Relaxed structures from a DFT study of P on Ge's site at the 90° Shockley partial in Ge (Fd-3m)

They can include metastable forms and reference structures, such as a clean host or a free molecule. Learned potentials proposed many of the starting structures, and made any amorphous part.

The defect in the dipole's cell (Ge575P, charge +1), relaxed in r2SCAN:
576
Lattice="19.6782 -19.7375 0.0104 21.9969 19.7375 -0.0297 0 0 16.0607" pbc="T T T"
Ge 20.507 -16.856 0.015
Ge 22.788 -16.017 0.013
Ge 22.697 -13.559 0.009
Ge 18.066 -12.73 0.012
Ge 24.976 -12.693 0.006
Ge 11.016 -10.307 0.027
Ge 18.025 -10.265 0.008
Ge 24.948 -10.251 0.003
Ge 20.348 -9.448 0.008
Ge 20.376 -6.986 0.008
Ge 27.268 -6.995 -0.006
Ge 15.733 -6.16 0.002
Ge 22.701 -6.163 0.004
Ge 29.575 -6.196 0.016
Ge 8.612 -6.146 0.009
Ge 29.606 -3.751 0.024
Ge 8.529 -3.669 -0.002
Ge 15.834 -3.689 0.003
Ge 22.805 -3.702 0.004
Ge 3.829 -2.877 0.021
Ge 18.207 -2.879 0.002
Ge 25.138 -2.878 -0.005
Ge 18.522 -0.426 0.01
Ge 1.129 0.415 0.032
Ge 20.856 0.418 -0.011
Ge 35.52 2.839 0.022
Ge 7.672 2.917 -0.005
Ge 21.152 2.871 0.001
Ge 14.357 3.02 0.016
Ge 30.635 3.597 0.02
Ge 23.499 3.703 -0.001
Ge 37.838 3.722 0.014
Ge 16.66 3.766 0.003
Ge 30.642 6.094 0.012
Ge 16.72 6.202 0.006
Ge 23.607 6.164 -0.001
Ge 32.996 6.911 -0.019
Ge 19.025 7.008 -0.002
Ge 25.948 6.976 0
Ge 25.98 9.445 -0.003
Ge 12.158 9.457 -0.014
Ge 19.046 9.455 0.001
Ge 14.458 10.254 0.022
Ge 21.349 10.283 -0.007
Ge 28.313 10.261 0.009
Ge 21.314 12.74 -0.009
Ge 28.289 12.739 -0.004
Ge 16.72 13.504 -0.017
Ge 23.618 13.565 -0.011
Ge 23.523 16.025 -0.013
Ge 18.892 16.838 -0.013
Ge 3.495 -0.414 0.082
Ge 7.95 0.449 0.072
Ge 14.432 12.687 0.055
Ge 31.916 -2.995 0.151
Ge 13.925 0.642 0.274
Ge 32.474 -0.652 0.67
Ge 11.605 0.649 1.304
Ge 34.773 -0.651 1.717
Ge 11.043 3.002 1.841
Ge 12.198 -6.082 1.943
Ge 12.234 -3.576 1.875
Ge 24.34 0.405 1.937
Ge 8.717 7.067 1.937
Ge 17.063 -16.854 2.023
Ge 19.353 -16.009 2.025
Ge 19.242 -13.553 2.018
Ge 26.125 -13.527 1.999
Ge 14.529 -12.807 2.019
Ge 21.544 -12.728 2.015
Ge 14.495 -10.301 2.01
Ge 21.506 -10.271 2.012
Ge 28.377 -10.249 1.982
Ge 16.841 -9.47 2.02
Ge 30.69 -9.497 2.002
Ge 9.837 -9.439 2.025
Ge 23.81 -9.437 2.012
Ge 30.681 -7.078 2.008
Ge 16.872 -6.987 2.022
Ge 23.836 -6.986 2.011
Ge 9.845 -6.927 2.012
Ge 19.22 -6.173 2.017
Ge 26.147 -6.168 2.003
Ge 5.034 -3.688 2.034
Ge 19.326 -3.704 2.021
Ge 26.238 -3.714 2.005
Ge 35.221 -3.034 2.008
Ge 21.676 -2.876 2.009
Ge 28.553 -2.911 2.042
Ge 7.356 -2.828 2.043
Ge 14.679 -2.816 1.987
Ge 21.966 -0.421 1.99
Ge 28.811 -0.445 1.959
Ge 17.492 0.424 2.038
Ge 39.373 0.42 1.988
Ge 4.264 2.886 2.015
Ge 17.718 2.881 2.015
Ge 24.656 2.859 1.993
Ge 27.051 3.648 1.988
P 34.188 3.551 2
Ge 20.041 3.706 2.01
Ge 6.509 3.769 1.98
Ge 13.272 3.898 1.997
Ge 34.175 6.034 1.997
Ge 27.124 6.129 1.996
Ge 20.144 6.164 2.006
Ge 13.299 6.303 2.01
Ge 29.485 6.923 2.038
Ge 15.608 7.035 2.014
Ge 22.464 6.996 2.004
Ge 29.505 9.428 2.015
Ge 15.61 9.462 2.025
Ge 22.497 9.458 2.004
Ge 17.903 10.281 2.008
Ge 24.819 10.281 2.002
Ge 17.865 12.724 2.006
Ge 24.794 12.748 2
Ge 20.151 13.557 2
Ge 27.114 13.58 2.003
Ge 20.051 16.008 1.992
Ge 22.33 16.846 1.992
Ge 22.021 19.308 2.003
Ge 32.968 -6.286 2.101
Ge 15.178 -0.384 2.085
Ge 4.67 0.434 2.088
Ge 31.707 2.777 2.115
Ge 32.952 -3.862 2.161
Ge 7.085 -0.356 2.197
Ge 31.123 0.347 2.424
Ge 11.741 -0.356 3.607
Ge 35.736 0.348 3.802
Ge 11.131 -2.765 3.91
Ge 38.167 -0.431 3.93
Ge 27.666 0.379 3.937
Ge 35.468 2.836 3.948
Ge 9.887 3.854 3.862
Ge 9.873 6.277 3.921
Ge 20.516 -16.851 4.033
Ge 22.794 -16.008 4.033
Ge 15.739 -13.575 4.029
Ge 22.693 -13.558 4.024
Ge 18.06 -12.746 4.025
Ge 24.98 -12.727 4.017
Ge 11.013 -10.313 4.017
Ge 18.025 -10.28 4.023
Ge 24.94 -10.284 4.015
Ge 20.347 -9.459 4.019
Ge 27.233 -9.466 3.998
Ge 13.337 -9.43 4.011
Ge 20.377 -6.997 4.019
Ge 27.234 -7.039 4.009
Ge 13.351 -6.923 3.985
Ge 29.544 -6.309 4.013
Ge 22.698 -6.166 4.016
Ge 8.682 -6.058 4.03
Ge 15.714 -6.131 4.027
Ge 29.569 -3.904 4.026
Ge 36.334 -3.774 4.044
Ge 22.801 -3.709 4.012
Ge 15.789 -3.648 4.034
Ge 8.671 -3.535 4.023
Ge 3.8 -2.888 4.031
Ge 18.184 -2.864 4.029
Ge 25.124 -2.886 4.008
Ge 3.477 -0.424 4.037
Ge 25.349 -0.429 3.983
Ge 1.151 0.425 4.011
Ge 20.874 0.416 4.033
Ge 28.167 2.808 4.026
Ge 14.293 2.909 3.981
Ge 21.165 2.872 4.014
Ge 7.621 3.016 4.014
Ge 16.606 3.712 4.018
Ge 23.515 3.7 4.002
Ge 37.811 3.698 3.97
Ge 16.698 6.166 4.02
Ge 23.62 6.167 4.005
Ge 32.993 6.902 4.024
Ge 19.007 6.984 4.012
Ge 25.964 6.982 4.002
Ge 12.16 7.071 4.014
Ge 19.035 9.436 4.011
Ge 12.152 9.49 4.021
Ge 26 9.461 4.004
Ge 14.465 10.244 4.041
Ge 21.338 10.271 4.012
Ge 28.338 10.296 4.013
Ge 21.304 12.729 4.008
Ge 28.337 12.792 4.005
Ge 16.718 13.52 4.025
Ge 23.607 13.553 4.005
Ge 23.503 16.01 3.999
Ge 18.897 16.851 3.996
Ge 18.501 -0.41 4.086
Ge 14.035 0.446 4.064
Ge 30.635 6.085 4.084
Ge 14.448 12.666 4.076
Ge 31.799 -3.009 4.182
Ge 30.621 3.586 4.169
Ge 8.049 0.628 4.301
Ge 31.237 -0.657 4.729
Ge 10.359 0.639 5.342
Ge 28.915 -0.647 5.75
Ge 34.891 -0.44 5.949
Ge 39.343 0.409 5.94
Ge 10.921 2.981 5.871
Ge 17.001 -16.868 6.029
Ge 19.311 -16.028 6.029
Ge 19.226 -13.568 6.037
Ge 26.124 -13.51 6.039
Ge 14.557 -12.736 6.032
Ge 21.531 -12.743 6.033
Ge 14.53 -10.259 6.016
Ge 21.493 -10.285 6.031
Ge 28.385 -10.258 6
Ge 9.839 -9.455 6.034
Ge 23.797 -9.458 6.022
Ge 30.685 -9.461 6.037
Ge 16.863 -9.444 6.027
Ge 16.892 -6.975 6.023
Ge 23.816 -7.01 6.025
Ge 30.679 -7.04 6.045
Ge 9.847 -6.944 6.03
Ge 19.234 -6.166 6.025
Ge 26.122 -6.206 6.017
Ge 12.193 -6.092 6.01
Ge 26.18 -3.77 6.02
Ge 5.016 -3.711 6.028
Ge 19.343 -3.705 6.023
Ge 12.221 -3.588 5.984
Ge 28.484 -3.025 6.007
Ge 21.691 -2.874 6.022
Ge 35.17 -2.914 6.023
Ge 7.318 -2.825 6.02
Ge 21.986 -0.421 6.033
Ge 24.321 0.423 6.013
Ge 4.271 2.899 6.029
Ge 17.705 2.874 6.028
Ge 24.64 2.875 6.018
Ge 13.232 3.742 5.998
Ge 20.037 3.699 6.019
Ge 27.016 3.687 6.019
Ge 34.294 3.678 6.016
Ge 6.521 3.793 6.043
Ge 34.234 6.149 6.025
Ge 13.267 6.188 6.006
Ge 20.142 6.161 6.019
Ge 27.108 6.156 6.02
Ge 8.733 7.047 5.956
Ge 15.573 6.989 6.028
Ge 22.466 6.985 6.015
Ge 15.593 9.429 6.045
Ge 22.497 9.447 6.015
Ge 29.496 9.454 6.029
Ge 17.894 10.247 6.02
Ge 24.819 10.266 6.014
Ge 17.868 12.69 6.017
Ge 24.788 12.733 6.01
Ge 20.146 13.557 6.013
Ge 27.106 13.561 6.011
Ge 20.056 16.016 6.008
Ge 22.338 16.852 6.007
Ge 22.035 19.318 5.979
Ge 32.978 -6.266 6.088
Ge 32.955 -3.843 6.142
Ge 14.634 -2.815 6.067
Ge 6.804 -0.386 6.129
Ge 4.501 0.432 6.068
Ge 17.321 0.429 6.095
Ge 29.46 6.967 6.059
Ge 14.895 -0.346 6.202
Ge 31.985 2.793 6.152
Ge 32.612 0.384 6.44
Ge 10.229 -0.39 7.62
Ge 10.852 -2.803 7.916
Ge 27.945 0.342 7.851
Ge 36.042 0.381 7.924
Ge 9.888 3.841 7.912
Ge 20.496 -16.856 8.042
Ge 22.78 -16.018 8.041
Ge 15.739 -13.56 8.045
Ge 22.696 -13.56 8.04
Ge 18.057 -12.733 8.045
Ge 24.975 -12.694 8.037
Ge 11.01 -10.294 8.048
Ge 18.024 -10.266 8.041
Ge 24.948 -10.251 8.034
Ge 13.346 -9.452 8.026
Ge 20.346 -9.448 8.038
Ge 27.249 -9.434 8.008
Ge 13.379 -6.963 8.001
Ge 20.376 -6.986 8.038
Ge 27.268 -6.994 8.025
Ge 15.733 -6.158 8.033
Ge 22.7 -6.163 8.034
Ge 29.575 -6.194 8.047
Ge 8.613 -6.149 8.037
Ge 36.322 -3.792 8.008
Ge 8.53 -3.671 8.027
Ge 15.835 -3.688 8.033
Ge 22.804 -3.701 8.034
Ge 18.208 -2.878 8.032
Ge 25.137 -2.878 8.025
Ge 18.523 -0.425 8.039
Ge 25.519 -0.434 7.958
Ge 38.344 -0.438 7.986
Ge 20.858 0.419 8.019
Ge 28.207 2.809 7.988
Ge 35.531 2.818 8.022
Ge 7.671 2.917 8.026
Ge 21.155 2.871 8.029
Ge 14.359 3.02 8.046
Ge 23.503 3.703 8.028
Ge 37.827 3.712 8.026
Ge 16.662 3.765 8.034
Ge 30.648 6.09 8.046
Ge 16.721 6.202 8.036
Ge 23.608 6.164 8.028
Ge 9.865 6.263 7.965
Ge 32.995 6.939 8.026
Ge 12.164 7.036 8.008
Ge 19.026 7.008 8.029
Ge 25.95 6.975 8.031
Ge 25.981 9.444 8.027
Ge 12.158 9.457 8.016
Ge 19.046 9.456 8.032
Ge 21.349 10.283 8.023
Ge 28.314 10.261 8.04
Ge 21.314 12.74 8.02
Ge 28.289 12.739 8.026
Ge 16.718 13.51 8.013
Ge 23.618 13.565 8.019
Ge 23.522 16.025 8.017
Ge 18.895 16.833 8.015
Ge 29.609 -3.748 8.055
Ge 3.828 -2.877 8.05
Ge 3.492 -0.414 8.111
Ge 1.124 0.415 8.061
Ge 7.949 0.448 8.103
Ge 30.614 3.589 8.076
Ge 14.457 10.255 8.053
Ge 14.432 12.687 8.086
Ge 31.92 -2.987 8.183
Ge 13.926 0.642 8.305
Ge 32.481 -0.647 8.715
Ge 11.606 0.648 9.334
Ge 34.791 -0.631 9.752
Ge 12.235 -3.576 9.905
Ge 11.043 3.001 9.871
Ge 19.237 -13.556 10.048
Ge 26.124 -13.527 10.029
Ge 14.506 -12.79 10.049
Ge 21.539 -12.73 10.045
Ge 14.504 -10.294 10.041
Ge 21.504 -10.273 10.042
Ge 28.376 -10.249 10.012
Ge 16.843 -9.46 10.05
Ge 30.69 -9.495 10.032
Ge 23.807 -9.439 10.043
Ge 30.682 -7.077 10.038
Ge 23.834 -6.987 10.041
Ge 9.845 -6.926 10.042
Ge 19.222 -6.169 10.048
Ge 26.144 -6.17 10.033
Ge 12.199 -6.082 9.973
Ge 26.235 -3.717 10.036
Ge 35.222 -3.019 10.039
Ge 21.677 -2.874 10.039
Ge 14.68 -2.815 10.018
Ge 28.804 -0.452 9.989
Ge 21.967 -0.42 10.02
Ge 24.34 0.406 9.967
Ge 39.368 0.419 10.017
Ge 4.257 2.885 10.045
Ge 17.721 2.881 10.045
Ge 24.657 2.859 10.024
Ge 34.168 3.533 10.029
Ge 27.051 3.646 10.02
Ge 20.044 3.706 10.041
Ge 6.504 3.768 10.01
Ge 13.272 3.898 10.027
Ge 27.126 6.128 10.027
Ge 34.163 6.054 10.023
Ge 20.146 6.163 10.037
Ge 13.299 6.303 10.04
Ge 15.608 7.035 10.044
Ge 22.465 6.995 10.035
Ge 8.716 7.067 9.967
Ge 29.507 9.428 10.045
Ge 22.498 9.458 10.034
Ge 17.902 10.283 10.038
Ge 24.82 10.28 10.032
Ge 17.863 12.728 10.037
Ge 24.794 12.747 10.03
Ge 20.151 13.555 10.03
Ge 27.115 13.58 10.033
Ge 20.052 16.005 10.022
Ge 22.33 16.846 10.023
Ge 22.016 19.308 10.032
Ge 17.046 -16.855 10.052
Ge 19.338 -16.013 10.054
Ge 9.838 -9.435 10.056
Ge 16.877 -6.981 10.052
Ge 32.969 -6.283 10.132
Ge 5.033 -3.688 10.065
Ge 19.328 -3.701 10.051
Ge 28.548 -2.914 10.072
Ge 7.356 -2.83 10.074
Ge 15.179 -0.384 10.116
Ge 4.666 0.434 10.118
Ge 17.494 0.425 10.069
Ge 31.711 2.759 10.143
Ge 29.487 6.924 10.068
Ge 15.61 9.463 10.055
Ge 32.957 -3.859 10.19
Ge 7.083 -0.358 10.227
Ge 31.097 0.352 10.444
Ge 11.741 -0.357 11.638
Ge 11.131 -2.766 11.94
Ge 35.762 0.351 11.855
Ge 9.886 3.854 11.891
Ge 15.731 -13.58 12.048
Ge 24.979 -12.728 12.047
Ge 24.939 -10.285 12.045
Ge 20.346 -9.459 12.049
Ge 27.232 -9.467 12.028
Ge 13.336 -9.426 12.038
Ge 20.378 -6.997 12.049
Ge 27.233 -7.04 12.039
Ge 13.353 -6.921 12.016
Ge 29.543 -6.309 12.042
Ge 22.697 -6.166 12.047
Ge 22.801 -3.709 12.043
Ge 25.123 -2.885 12.038
Ge 25.348 -0.429 12.015
Ge 38.174 -0.441 11.964
Ge 1.145 0.424 12.042
Ge 27.662 0.38 11.968
Ge 35.493 2.82 12.017
Ge 14.294 2.908 12.011
Ge 21.168 2.872 12.046
Ge 7.619 3.016 12.043
Ge 16.607 3.712 12.048
Ge 23.518 3.7 12.035
Ge 37.809 3.69 12.018
Ge 16.698 6.166 12.05
Ge 23.621 6.167 12.037
Ge 9.873 6.277 11.951
Ge 32.995 6.927 12.036
Ge 19.008 6.984 12.042
Ge 25.965 6.981 12.032
Ge 12.16 7.072 12.044
Ge 19.035 9.436 12.04
Ge 26.001 9.461 12.035
Ge 21.338 10.271 12.042
Ge 28.339 10.296 12.043
Ge 21.304 12.729 12.039
Ge 28.337 12.792 12.036
Ge 23.607 13.553 12.036
Ge 23.502 16.011 12.03
Ge 18.901 16.846 12.028
Ge 20.506 -16.852 12.064
Ge 22.787 -16.01 12.064
Ge 22.691 -13.559 12.053
Ge 18.051 -12.747 12.053
Ge 11.009 -10.302 12.057
Ge 18.024 -10.281 12.051
Ge 8.684 -6.06 12.063
Ge 15.715 -6.129 12.057
Ge 29.569 -3.905 12.055
Ge 36.333 -3.768 12.075
Ge 15.79 -3.647 12.065
Ge 8.672 -3.537 12.055
Ge 3.799 -2.888 12.062
Ge 18.185 -2.862 12.06
Ge 3.474 -0.424 12.069
Ge 18.502 -0.409 12.117
Ge 14.036 0.446 12.094
Ge 20.876 0.417 12.064
Ge 28.161 2.81 12.065
Ge 30.642 6.081 12.109
Ge 12.152 9.49 12.051
Ge 14.465 10.244 12.071
Ge 14.448 12.666 12.105
Ge 16.716 13.526 12.056
Ge 31.799 -3.009 12.21
Ge 30.602 3.577 12.171
Ge 8.048 0.627 12.33
Ge 31.233 -0.658 12.743
Ge 10.359 0.64 13.372
Ge 28.916 -0.649 13.776
Ge 10.921 2.982 13.9
Ge 14.53 -10.259 14.042
Ge 28.385 -10.259 14.03
Ge 26.121 -6.207 14.047
Ge 12.193 -6.092 14.04
Ge 26.18 -3.77 14.05
Ge 12.222 -3.588 14.016
Ge 28.483 -3.026 14.036
Ge 34.891 -0.439 13.984
Ge 24.321 0.423 14.045
Ge 39.344 0.409 13.971
Ge 13.232 3.743 14.028
Ge 20.037 3.699 14.049
Ge 34.234 6.148 14.035
Ge 13.267 6.188 14.036
Ge 20.142 6.161 14.05
Ge 8.733 7.046 13.986
Ge 22.466 6.985 14.046
Ge 22.497 9.447 14.046
Ge 17.894 10.247 14.05
Ge 24.819 10.266 14.044
Ge 17.869 12.69 14.045
Ge 24.788 12.733 14.04
Ge 20.146 13.557 14.045
Ge 27.106 13.561 14.042
Ge 20.057 16.016 14.041
Ge 22.338 16.852 14.039
Ge 22.035 19.318 14.014
Ge 17.004 -16.868 14.063
Ge 19.313 -16.028 14.073
Ge 19.226 -13.568 14.063
Ge 26.124 -13.511 14.069
Ge 14.557 -12.737 14.054
Ge 21.531 -12.743 14.062
Ge 21.493 -10.285 14.06
Ge 9.84 -9.456 14.072
Ge 23.797 -9.459 14.052
Ge 30.685 -9.461 14.067
Ge 16.863 -9.444 14.055
Ge 16.892 -6.975 14.052
Ge 23.816 -7.011 14.055
Ge 30.679 -7.04 14.074
Ge 9.847 -6.945 14.069
Ge 32.979 -6.266 14.118
Ge 19.234 -6.166 14.055
Ge 5.015 -3.711 14.058
Ge 19.343 -3.705 14.054
Ge 21.691 -2.874 14.053
Ge 35.171 -2.914 14.062
Ge 7.317 -2.824 14.05
Ge 14.634 -2.815 14.098
Ge 21.986 -0.421 14.065
Ge 4.5 0.432 14.098
Ge 17.322 0.429 14.126
Ge 4.271 2.899 14.058
Ge 17.705 2.874 14.059
Ge 24.639 2.875 14.055
Ge 27.016 3.687 14.054
Ge 34.292 3.676 14.061
Ge 6.52 3.793 14.072
Ge 27.108 6.157 14.052
Ge 15.573 6.989 14.058
Ge 29.461 6.967 14.078
Ge 15.593 9.429 14.075
Ge 29.496 9.453 14.06
Ge 32.955 -3.843 14.17
Ge 6.804 -0.386 14.16
Ge 14.895 -0.346 14.234
Ge 31.983 2.79 14.154
Ge 32.607 0.382 14.456
Ge 10.229 -0.39 15.65
Ge 10.852 -2.803 15.946
Ge 27.951 0.34 15.878
Ge 9.889 3.841 15.941
Ge 27.25 -9.435 16.038
Ge 13.378 -6.965 16.032
Ge 36.324 -3.798 16.039
Ge 25.521 -0.434 15.989
Ge 38.341 -0.428 16.021
Ge 36.028 0.384 15.975
Ge 28.214 2.806 16.026
Ge 9.865 6.263 15.995
Ge 12.164 7.036 16.038
Ge 15.747 -13.555 16.064
Ge 13.347 -9.455 16.053
